Relaxed structures: amorphous Hf59Al24Sc17 oxide

A learned potential made each cell by melting and quenching, and DFT then relaxed it at 0 K.

A cell of the glass, with its volume free (Al8Hf21O63Sc6), relaxed in r2SCAN+rVV10:
98
Lattice="10.373 0 0 0 10.373 0 0 0 10.373" pbc="T T T"
O 8.785 6.149 0.006
Al 2.908 1.723 0.501
O 5.832 5.689 0.497
Sc 1.815 7.056 0.516
O 4.809 7.918 0.538
Al 8.982 7.774 0.618
O 7.616 1.023 0.768
Hf 7.6 4.718 0.822
O 4.651 1.291 1.234
Hf 4.226 9.67 1.236
O 9.867 0.273 1.263
Al 9.142 2.019 1.292
O 0.118 8.042 1.426
Hf 4.344 4.331 1.549
O 7.54 8.32 1.519
O 6.201 3.337 1.56
O 9.225 3.738 1.602
O 2.435 3.301 1.66
O 2.534 8.54 1.785
O 2.292 0.745 2.032
Sc 5.923 7.1 2.056
Sc 0.59 4.661 2.215
O 1.976 6.078 2.266
Hf 8.019 10.048 2.445
Hf 0.874 9.632 2.518
O 7.328 5.738 2.621
O 4.503 5.871 2.88
O 8.594 1.594 3.01
O 6.168 0.089 3.086
O 4.644 8.547 3.086
Hf 6.18 2.18 3.262
O 4.356 3.038 3.337
O 9.91 5.886 3.446
Hf 2.423 2.209 3.518
Hf 3.075 7.199 3.53
O 9.252 9.046 3.646
O 0.802 3.395 3.858
O 0.687 0.85 4.093
O 7.515 3.335 4.209
O 1.578 8.582 4.181
Hf 8.145 5.269 4.4
O 3.24 0.49 4.785
Sc 0.124 7.218 4.785
Hf 5.029 9.614 4.811
Hf 9.313 2.255 4.91
O 2.007 6.021 5.024
O 5.682 1.366 5.143
O 6.661 8.588 5.242
O 8.275 0.477 5.387
O 8.562 7.089 5.422
Al 8.462 9.023 5.378
O 2.714 3.031 5.493
O 9.611 4.269 5.523
O 3.919 7.862 5.507
O 6.625 5.332 5.798
Hf 1.44 0.11 5.865
Hf 1.216 4.282 5.964
O 10.196 9.149 5.979
Sc 4.068 1.872 6.331
O 0.358 1.832 6.505
O 8.002 2.712 6.71
Hf 6.965 1.048 6.8
O 0.48 6.541 6.937
Hf 2.648 7.005 6.868
Hf 6.873 7.037 6.883
O 5.153 10.114 6.952
O 8.086 8.824 7.304
O 1.89 8.898 7.281
O 2.74 0.851 7.375
O 2.687 5.048 7.479
Hf 6.742 4.144 7.621
O 5.531 2.437 7.667
O 8.207 5.725 7.836
O 0.527 3.89 8.005
O 5.438 5.63 8.023
Hf 10.125 8.755 7.966
Hf 3.694 9.701 8.378
Al 0.371 2.06 8.473
O -0.001 0.229 8.555
O 3.62 7.634 8.561
O 7.535 0.632 8.676
Hf 10.015 5.631 8.698
O 6.281 7.743 8.722
Al 6.957 9.303 8.986
Hf 2.462 4.194 9.301
O 0.485 7.424 9.281
O 1.81 2.282 9.539
O 7.178 3.615 9.519
Al 4.953 6.672 9.513
O 8.666 9.012 9.719
O 5.422 10.115 9.659
Al 9 0.459 9.813
O 9.565 2.154 9.868
Sc 5.968 1.894 10.068
O 4.116 3.14 10.072
O 2.933 10.326 10.1
O 0.909 5.098 10.323
O 3.435 5.671 10.336

A cell of the glass, with its volume free (Al8Hf21O63Sc6), relaxed in r2SCAN+rVV10:
98
Lattice="10.5177 0 0 0 10.5177 0 0 0 10.5177" pbc="T T T"
Al 8.77 7.379 0.04
O 7.464 8.537 -0.001
O 1.039 2.508 0.058
O 3.289 1.168 0.162
Hf 8.681 4.187 0.182
O 2.694 9.441 0.83
O 0.297 0.081 0.869
O 7.088 3.233 0.883
O 3.002 4.135 0.902
O 1.564 7.118 0.862
O 10.426 4.927 1.036
O 5.054 8.314 0.994
O 5.486 5.64 1.194
Sc 3.387 6.163 1.226
Al 6.647 9.507 1.287
Al 2.057 0.603 1.381
O 7.681 0.594 1.458
Hf 5.174 3.76 1.459
Al 0.837 3.388 1.618
O 9.228 7.167 1.724
O 9.569 2.813 1.902
Hf 9.515 0.776 2.331
Hf 0.502 6.398 2.294
O 5.45 10.433 2.33
O 1.645 1.991 2.459
Hf 3.955 9.014 2.606
O 7.295 8.508 2.849
O 2.98 7.192 3.05
O 2.616 10.399 3.028
Al 6.503 1.146 3.051
O 6.092 2.825 3.09
O 1.17 4.541 3.138
O 4.253 4.441 3.335
Al 8.259 7.018 3.354
O 10.367 9.885 3.609
O 7.938 5.22 3.672
O 7.991 0.517 3.851
O 10.091 7.027 4.027
O 10.28 1.913 4.129
Sc 9.549 3.889 4.093
Al 2.689 4.171 4.083
O 4.921 8.56 4.309
Hf 1.654 0.969 4.4
O 5.75 0.741 4.688
Hf 6.202 4.13 4.69
Hf 6.716 9.425 4.717
Sc 3.875 6.903 4.921
O 2.283 2.781 5.107
O 7.927 7.63 5.137
O 8.122 2.924 5.205
Hf 9.934 8.686 5.221
O 5.655 6.029 5.307
O 2.72 5.279 5.474
Hf 9.131 1.125 5.555
O 3.052 0.196 5.678
O 10.435 4.115 5.949
O 0.525 10.51 5.903
O 5.053 3.042 6.039
O 8.447 9.839 6.063
Hf 4.832 0.917 6.448
O 3.182 7.902 6.501
O 7.053 4.497 6.617
O 5.983 9.732 6.686
Hf 1.769 4.011 6.813
Hf 7.158 6.546 6.776
O 0.428 8.087 6.815
Hf 2.081 9.585 7.154
O 9.53 1.891 7.311
Hf 8.849 3.819 7.338
O 9.055 5.881 7.365
O 1.362 5.725 7.944
Al 10.47 6.792 7.927
O 6.015 1.623 7.986
Hf 5.566 3.749 7.964
O 3.626 0.198 8.085
O 1.595 2.434 8.106
O 3.512 4.185 8.099
Sc 3.252 6.609 8.103
O 7.722 7.931 8.055
O 5.699 5.908 8.198
Hf 7.009 9.689 8.476
O 0.849 10.297 8.718
O 7.423 3.572 8.918
O 2.514 8.429 8.905
O 5.294 8.485 8.862
Hf 10.424 1.468 9.124
O 9.809 3.609 9.152
O 8.45 0.625 9.262
O 10.127 7.562 9.493
Hf 2.868 2.901 9.73
Hf 4.021 9.778 9.815
O 3.901 6.46 9.933
Sc 6.858 1.769 9.971
O 4.977 3.089 9.972
Hf 5.9 6.918 10.037
O 5.914 10.513 10.166
O 7.815 5.94 10.275
Sc 1.048 8.827 10.252

A cell of the glass, with its volume free (Al10Hf21O66Sc6), relaxed in r2SCAN+rVV10:
103
Lattice="10.6936 0 0 0 10.6936 0 0 0 10.6936" pbc="T T T"
Hf 0.048 3.386 0.044
O 4.587 9.623 0.023
Al 4.603 7.87 0.072
O 4.229 4.906 0.153
Al 1.658 0.716 0.29
O 1.951 2.73 0.436
Sc 1.077 7.388 0.403
O 1.211 9.565 0.429
Al 3.623 3.262 0.581
Hf 7.849 7.935 0.569
O 6.708 3.694 0.863
O 5.827 7.13 1.142
O 9.78 7.501 1.19
O 8.886 9.82 1.418
O 7.652 1.199 1.608
O 9.644 3.577 1.584
O 3.213 0.642 1.693
Al 4.363 10.034 1.721
Hf 5.475 5.057 1.801
O 0.644 0.862 2.025
Hf 0.165 9.579 2.098
O 4.101 3.578 2.301
Hf 7.977 2.982 2.38
O 1.185 7.751 2.421
O 5.93 9.831 2.444
O 3.838 8.552 2.53
O 7.669 7.614 2.635
Al 9.372 7.208 2.891
Hf 7.743 10.357 3.112
O 7.036 4.6 3.218
Hf 2.127 1.186 3.343
O 4.616 6.013 3.352
Hf 5.715 7.836 3.526
O 1.667 3.113 3.704
O 9.717 5.688 3.666
O 9.709 8.765 3.74
O 1.477 9.883 3.828
Hf 2.501 8.028 3.948
O 6.899 1.55 3.979
Sc 3.341 4.469 4.106
O 9.173 2.977 4.189
O 2.036 6.096 4.279
O 9.089 0.456 4.451
Al 0.188 2.857 4.712
O 6.923 9.167 4.666
O 3.609 0.718 4.817
Hf 8.015 5.082 4.925
O 6.775 6.642 4.932
O 0.882 1.194 5.148
O 4.293 8.083 5.125
O 4.902 3.317 5.19
Hf 0.273 6.108 5.293
Hf 10.414 9.952 5.338
Hf 5.431 1.461 5.372
Al 8.241 1.829 5.382
O 0.964 8.115 5.631
O 9.112 6.781 5.744
Al 7.795 7.977 5.75
O 0.139 4.193 5.827
O 7.434 3.437 5.995
O 2.869 4.32 6.087
O 7.017 0.831 6.497
O 8.874 9.292 6.474
Hf 2.541 0.656 6.636
O 9.427 1.943 6.783
O 5.204 5.837 7.033
Hf 4.643 7.984 7.143
O 2.998 9.421 7.056
Hf 4.58 3.984 7.15
O 0.685 10.29 7.221
O 4.317 1.595 7.291
O 6.852 7.931 7.305
O 0.639 6.165 7.37
O 1.566 2.152 7.524
Sc 1.481 4.153 7.48
Hf 1.388 8.203 7.649
O 8.464 5.305 7.651
Sc 8.305 3.345 7.89
Hf 7.389 9.976 7.885
O 2.997 7.094 8.027
O 5.305 9.761 7.967
Hf 10.577 1.213 8.238
Sc 6.746 6.046 8.407
O 6.274 3.868 8.598
O 3.181 4.434 8.602
O 10.392 3.785 8.694
O 9.095 10.681 8.685
Hf 9.952 5.988 8.934
O 0.157 7.82 9.211
Hf 4.553 0.47 9.261
O 5.141 7.05 9.278
O 2.57 0.512 9.414
O 6.6 0.961 9.37
Al 3.612 5.944 9.442
O 8.395 2.601 9.822
O 8.175 6.49 9.905
O 7.424 9.286 9.927
Al 6.502 2.73 10.036
O 0.017 1.331 10.26
O 4.734 2.224 10.37
Sc 8.38 0.502 10.51
O 0.464 5.426 10.48
O 2.995 7.148 10.656

A cell of the glass, with its volume free (Al8Hf21O63Sc6), relaxed in r2SCAN+rVV10:
98
Lattice="10.5131 0 0 0 10.5131 0 0 0 10.5131" pbc="T T T"
Sc 10.339 6.671 0.02
O 3.439 9.193 0.097
O 4.358 2.986 0.248
O 2.213 1.649 0.449
O 6.142 0.235 0.535
O 7.05 2.724 0.666
Hf 9.974 9.755 0.71
Al 2.328 10.427 0.774
O 4.372 6.023 0.914
O 10.263 4.871 1.025
O 1.614 6.77 1.11
O 9.243 7.976 1.136
Hf 8.242 4.237 1.211
O 6.346 7.878 1.169
O 8.772 0.6 1.331
Hf 5.008 9.43 1.457
O 6.596 5.298 1.601
O 1.179 9.512 1.829
O 3.576 0.263 2.081
Hf 3.448 2.299 2.109
Sc 6.964 0.992 2.258
Al 1.998 7.969 2.291
Al 0.354 4.05 2.48
O 5.426 2.111 2.735
O 1.631 2.978 2.837
O 9.243 3.329 2.805
O 3.74 8.026 2.778
Hf 7.663 7.976 2.813
Hf 4.896 5.884 2.904
O 3.814 4.202 2.964
O 6.552 9.671 2.955
O 8.535 6.098 3.606
O 0.776 5.166 3.739
O 10.201 0.742 3.875
O 6.26 7.064 3.938
O 1.282 7.857 3.935
O 9.308 8.541 3.892
Al 9.167 2.089 4.042
O 6.126 4.553 4.071
O 3.452 2.088 4.291
O 7.445 1.675 4.402
O 3.481 6.089 4.545
Hf 5.436 2.739 4.642
Hf 2.541 4.19 4.611
Hf 10.183 6.613 4.568
Hf 0.273 9.691 4.815
Hf 3.296 8.102 4.963
O 2.337 10.041 5.018
Hf 7.161 5.733 5.278
O 9.299 2.779 5.627
O 4.972 8.638 5.679
O 1.546 2.635 6.005
O 4.086 3.763 5.976
Hf 3.041 1.204 6.071
O 5.254 1.204 6.084
O 10.42 7.941 6.144
O 1.217 5.234 6.198
O 9.094 5.406 6.235
O 6.64 3.564 6.463
O 7.595 7.525 6.476
Hf 7.645 1.792 6.578
O 9.837 10.383 6.581
O 5.643 5.969 6.696
Hf 0.025 3.671 6.876
O 2.56 7.785 6.886
O 7.112 10.397 7.337
Al 5.051 4.449 7.37
Hf 0.882 6.786 7.437
Hf 5.626 7.901 7.407
O 1.914 0.059 7.497
Sc 8.593 8.964 7.499
Al 5.409 0.62 7.825
O 9.068 2.066 7.991
O 3.833 1.622 8.061
Sc 8.34 6.053 8.19
O 4.658 9.591 8.165
Hf 0.193 0.663 8.267
O 3.575 4.535 8.504
O 0.919 2.62 8.603
O 10.329 4.992 8.586
O 9.715 7.476 8.575
O 6.385 1.883 8.715
Sc 2.806 9.048 8.662
O 7.081 7.595 8.877
O 6.108 4.604 9.03
O 4.531 7.037 9.044
O 1.655 7.245 9.229
O 9.167 10.19 9.32
Hf 2.896 2.776 9.37
Sc 8.055 1.356 9.917
Al 5.876 3.102 9.94
Al 0.194 3.807 9.921
O 1.068 10.117 9.881
Hf 3.01 5.968 10.05
O 8.263 5.687 10.211
O 1.843 4.313 10.344
Hf 6.176 6.403 10.328
O 9.372 2.843 10.436

A cell of the glass, with its volume free (Al8Hf21O63Sc6), relaxed in r2SCAN+rVV10:
98
Lattice="10.5164 0 0 0 10.5164 0 0 0 10.5164" pbc="T T T"
Al 2.127 2.764 0.032
O 5.676 3.848 0.041
O 8.527 2.23 0.228
Al 5.392 7.154 0.252
O 1.199 4.444 0.477
Hf 3.3 5.155 0.551
Hf 7.545 4.025 0.701
O 1.914 6.739 0.714
Hf 1.392 10.285 0.923
O 9.708 6.471 1.065
Al 8.028 7.165 1.217
O 3.071 9.193 1.241
O 5.017 0.385 1.316
O 8.593 8.905 1.296
O 10.101 0.532 1.473
O 3.143 3.327 1.491
O 4.394 6.397 1.653
O 6.272 8.002 1.703
Hf 6.725 9.951 1.842
O 9.19 4.078 1.958
Hf 0.337 5.281 2.244
O 7.256 5.687 2.18
Al 2.399 7.755 2.215
O 0.858 8.806 2.333
O 2.084 1.03 2.404
Sc 9.218 2.111 2.41
O 7.108 2.93 2.52
Hf 3.738 10.45 2.837
O 8.042 0.445 3.005
O 0.867 3.356 2.967
Al 2.575 2.66 3.08
Hf 9.594 9.459 3.053
O 1.857 6.301 3.238
Sc 5.626 6.704 3.311
O 3.41 8.439 3.64
O 5.583 10.33 3.687
O 4.143 1.974 3.753
Hf 7.92 4.476 3.791
O 8.526 8.187 4.009
O 9.829 5.262 4.093
Sc 6.28 1.809 4.171
O 9.073 2.722 4.389
O 10.456 0.138 4.537
O 4.298 5.765 4.57
O 5.87 8.106 4.65
O 7.011 5.98 4.824
O 2.221 2.926 4.948
Hf 0.29 3.679 4.941
O 2.864 0.08 5.009
O 6.404 3.625 4.978
Hf 2.547 6.681 5.188
Al 1.315 9.814 5.334
O 1.023 8.087 5.475
Hf 4.695 9.444 5.47
Al 3.473 1.847 5.643
Hf 7.537 7.934 5.792
O 1.344 5.186 5.876
O 4.971 0.974 5.993
O 7.486 1.226 5.951
Hf 5.515 5.132 6.101
Hf 9.381 0.831 6.267
O 3.533 8.118 6.366
O 8.88 9.327 6.577
O 10.371 2.69 6.714
O 8.875 6.662 6.724
O 4.342 3.479 6.759
O 6.204 9.437 6.849
O 0.712 10.231 6.954
Al 6.299 0.66 7.096
O 3.497 5.795 7.118
O 6.268 6.796 7.213
O 2.528 1.948 7.275
Hf 2.333 4.097 7.323
Sc 10.33 8.065 7.266
O 6.616 4.368 7.86
O 8.999 1.106 8.306
Hf 3.576 7.646 8.337
Hf 7.795 6.104 8.394
O 3.264 9.776 8.428
Hf 1.752 0.548 8.454
O 0.714 4.684 8.451
O 1.58 7.379 8.541
O 5.651 1.373 8.589
Sc 9.811 3.088 8.708
Hf 5.174 3.3 8.719
O 9.444 7.296 9.024
O 3.178 3.713 9.339
O 8.728 4.613 9.531
O 0.749 2.111 9.614
O 4.311 6.129 9.618
O 4.954 8.487 9.72
O 0.371 9.961 9.714
Hf 0.42 6.21 9.792
Sc 4.709 10.441 9.891
Hf 8.949 0.328 10.171
O 2.791 1.023 10.301
O 7.055 6.582 10.278
O 7.042 10.353 10.374

A cell of the glass, with its volume free (Al9Hf21O66Sc7), relaxed in r2SCAN+rVV10:
103
Lattice="10.7281 0 0 0 10.7281 0 0 0 10.7281" pbc="T T T"
Hf 0.947 1.104 0.047
O 7.642 3.631 0.032
O 6.056 6.743 0.044
Al 1.607 5.843 0.064
Hf 8.417 7.207 0.141
Hf 3.777 2.949 0.278
O 2.198 7.534 0.333
O 5.908 9.899 0.374
O 2.181 10.158 0.45
Hf 7.934 10.408 0.596
O 10.277 7.131 0.69
O 9.933 3.557 0.854
O 1.904 2.758 0.97
Hf 6.145 5.038 1.247
Al 2.343 8.838 1.548
O 4.684 1.803 1.605
Al 8.365 2.964 1.596
O 8.055 5.838 1.628
O 7.548 1.349 1.718
O 1.209 5.257 1.674
Sc 5.684 8.276 1.673
O 7.732 8.716 1.775
O 4.212 4.394 1.874
O 0.527 1.12 2.089
Hf 0.52 3.301 2.391
O 3.848 8.879 2.388
O 7.043 3.781 2.636
Hf 0.224 6.834 2.647
O 1.017 8.734 2.637
O 5.782 6.348 2.795
Hf 6.004 1.99 3.048
O 9.372 2.723 3.045
Al 3.65 4.202 3.531
O 9.276 7.415 3.522
O 10.197 5.016 3.636
Sc 8.145 5.539 3.646
Sc 0.54 10.463 3.611
O 9.177 10.456 3.611
O 5.916 8.618 3.832
O 1.974 3.627 3.873
O 5.674 0.299 3.995
O 2.527 0.392 4.108
Hf 7.975 8.861 4.09
Al 9.104 1.44 4.18
Hf 4.1 9.882 4.219
O 4.675 2.942 4.32
O 1.421 6.685 4.363
O 0.041 1.457 4.829
O 7.51 1.795 4.758
O 4.004 5.316 4.84
Hf 5.396 6.771 4.758
O 7.488 7.041 5.048
Hf 1.957 2.036 5.321
O 3.726 8.08 5.301
O 6.582 4.939 5.367
Hf 0.471 5.174 5.435
O 0.643 9.119 5.458
Al 1.891 7.802 5.756
O 7.693 9.733 5.917
Sc 6.446 0.595 5.984
Hf 5.025 3.83 6.241
O 4.51 10.488 6.191
O 1.083 3.628 6.486
O 9.48 5.407 6.487
O 1.669 0.74 6.748
O 3.418 2.553 6.659
O 1.211 6.475 6.837
Hf 7.593 6.061 6.91
O 5.697 7.121 6.971
O 6.027 2.28 7.13
Hf 4.539 8.789 7.342
O 2.425 8.868 7.276
Hf 0.477 9.996 7.273
O 8.656 7.75 7.422
O 3.832 4.903 7.547
O 9.325 10.655 7.82
Al 8.026 9.335 7.874
O 6.365 4.775 8.032
Sc 3.18 1.052 8.077
Sc 10.344 6.746 8.107
O 6.29 9.812 8.074
Sc 2.109 4.074 8.226
O 8.489 2.843 8.409
O 0.419 8.425 8.72
O 1.433 0.028 8.989
Al 9.174 1.233 9.035
O 3.893 7.605 8.958
O 3.999 10.097 8.952
Hf 6.552 2.869 9.063
Hf 4.759 5.832 9.066
O 10.653 2.31 9.336
O 2.551 2.461 9.334
O 8.695 5.907 9.262
O 0.556 5.216 9.378
Hf 2.289 8.905 9.452
O 7.372 0.897 9.614
O 4.94 1.654 9.571
Al 5.629 10.7 9.556
Hf 9.547 4.022 9.705
O 8.205 8.933 9.787
O 3.03 5.089 10.018
O 5.304 4.15 10.242
O 9.715 0.418 10.629
